Relaxed structures from a DFT study of the aqueous cleavage of the Si-O bond of Si(CH3)2(OH)-OSi(OH)3 (a cluster model of a low-k organosilicate) by HF with H3O⁺; 3 further explicit waters, its parts already together

They can include metastable forms and fragments. Learned potentials proposed many of the starting structures.

The reactants' complex (2 C, 1 F, 20 H, 9 O and 2 Si atoms, charge +1, singlet), relaxed in B3LYP-D4 in a continuum of water:
34
pbc="F F F"
C 2.965 -1.12 0.721
Si 1.133 -1.002 0.935
C 0.456 -1.818 2.447
O 0.354 -1.724 -0.361
O 0.73 0.6 0.935
Si -0.17 1.905 0.67
O 0.688 2.754 -0.458
O -0.434 2.768 2.028
O -1.68 1.573 0.15
F 0.647 -0.466 -2.749
O -1.931 0.207 -2.195
O -2.218 -1.797 -0.552
O -3.114 -0.445 1.407
O 2.06 1.372 -2.31
H 3.484 -0.623 1.557
H 3.288 -2.173 0.691
H 3.279 -0.633 -0.217
H -0.641 -1.72 2.484
H 0.708 -2.89 2.461
H 0.874 -1.354 3.355
H -1.211 -1.88 -0.401
H 0.351 3.61 -0.764
H 0.317 3.024 2.584
H -1.793 1.162 -0.744
H 0.546 -1.364 -1.258
H 2.204 1.914 -3.104
H -2.495 0.468 -2.939
H -1.035 0.03 -2.561
H -2.268 -1.09 -1.274
H -2.603 -1.337 0.294
H -2.721 -0.682 2.262
H -2.666 0.389 1.134
H 1.302 0.388 -2.575
H 1.592 1.953 -1.65

The products' complex (2 C, 1 F, 20 H, 9 O and 2 Si atoms, charge +1, singlet), relaxed in B3LYP-D4 in a continuum of water:
34
pbc="F F F"
C -1.527 -0.99 -2.318
Si -2.399 -0.413 -0.797
C -2.672 -1.665 0.527
O -1.66 0.903 -0.119
O 1.153 -1.519 0.298
Si 2.364 -0.665 -0.419
O 1.843 0.146 -1.75
O 2.903 0.41 0.659
O 3.566 -1.652 -0.911
F -3.876 0.113 -1.275
O 1.324 2.556 1.188
O -0.657 1.245 2.227
O 0.245 -1.047 2.828
O 0.242 2.344 -1.293
H -1.318 -0.149 -2.999
H -0.571 -1.468 -2.055
H -2.144 -1.727 -2.855
H -3.165 -1.211 1.402
H -1.708 -2.086 0.854
H -3.304 -2.49 0.161
H -1.041 1.476 -0.652
H 1.496 -0.353 -2.506
H 2.366 1.207 0.902
H 3.895 -2.341 -0.314
H -1.147 1.076 1.348
H 0.844 1.636 -1.62
H 0.966 2.729 0.282
H 1.679 3.394 1.525
H -0.281 0.325 2.53
H 0.137 1.814 1.95
H 0.629 -1.314 1.958
H 0.991 -1.02 3.448
H 0.707 -2.234 -0.181
H 0.119 2.969 -2.024

An intermediate (2 C, 1 F, 20 H, 9 O and 2 Si atoms, charge +1, singlet), relaxed in B3LYP-D4 in a continuum of water:
34
pbc="F F F"
C -2.767 0.098 1.485
Si -1.791 1.122 0.258
C -2.196 1.122 -1.572
O -0.4 1.962 0.845
O -0.52 -0.295 -0.064
Si -0.166 -1.762 0.468
O 0.732 -1.521 1.844
O 0.722 -2.519 -0.696
O -1.394 -2.795 0.785
F -2.699 2.594 0.559
O 3.339 1.204 0.051
O 1.555 0.96 1.993
O 1.742 -1.34 -2.96
O 1.28 0.733 -1.56
H -3.58 0.679 1.942
H -2.122 -0.276 2.298
H -3.213 -0.777 0.986
H -1.373 1.592 -2.136
H -2.305 0.095 -1.953
H -3.115 1.685 -1.79
H -0.607 2.862 1.143
H 1.06 -2.267 2.37
H 0.913 -3.464 -0.592
H -1.955 -2.643 1.56
H 0.712 1.412 1.516
H 2.092 0.923 -1
H 4.06 0.554 0.011
H 3.764 2.075 -0.028
H 2.314 1.048 1.341
H 1.334 -0.021 2.048
H 1.163 -1.43 -3.734
H 1.355 -1.924 -2.266
H 0.551 0.342 -0.936
H 1.514 -0.029 -2.215
